Relaxed surfaces of LuGeSe3 (P-31m)

Miller indices refer to the conventional cell with roughly a = 6.6 Å, c = 6.8 Å. A slab's termination, or an adsorbate's site, needn't be the most stable one. Unless it was free, the lattice is the bulk crystal's, which may come from another functional.

A (0001) slab (4 Ge, 4 Lu and 12 Se atoms), relaxed in r2SCAN+rVV10:
20
Lattice="6.7155 0 0 -3.3578 5.8158 0 0 0 25.5332" pbc="T T F"
Se 4.423 0 7.605
Se 1.146 1.986 7.605
Se -2.211 3.83 7.605
Ge 0 0 8.199
Lu 3.358 1.939 9.378
Lu 0 3.877 9.378
Ge 0 0 10.551
Se 2.294 0 11.147
Se -1.147 1.987 11.147
Se 2.211 3.829 11.147
Se 4.422 0 14.386
Se 1.147 1.987 14.386
Se -2.211 3.829 14.386
Ge 0 0 14.983
Lu 3.358 1.939 16.156
Lu 0 3.877 16.156
Ge 0 0 17.335
Se 2.293 0 17.928
Se -1.146 1.986 17.928
Se 2.211 3.83 17.928
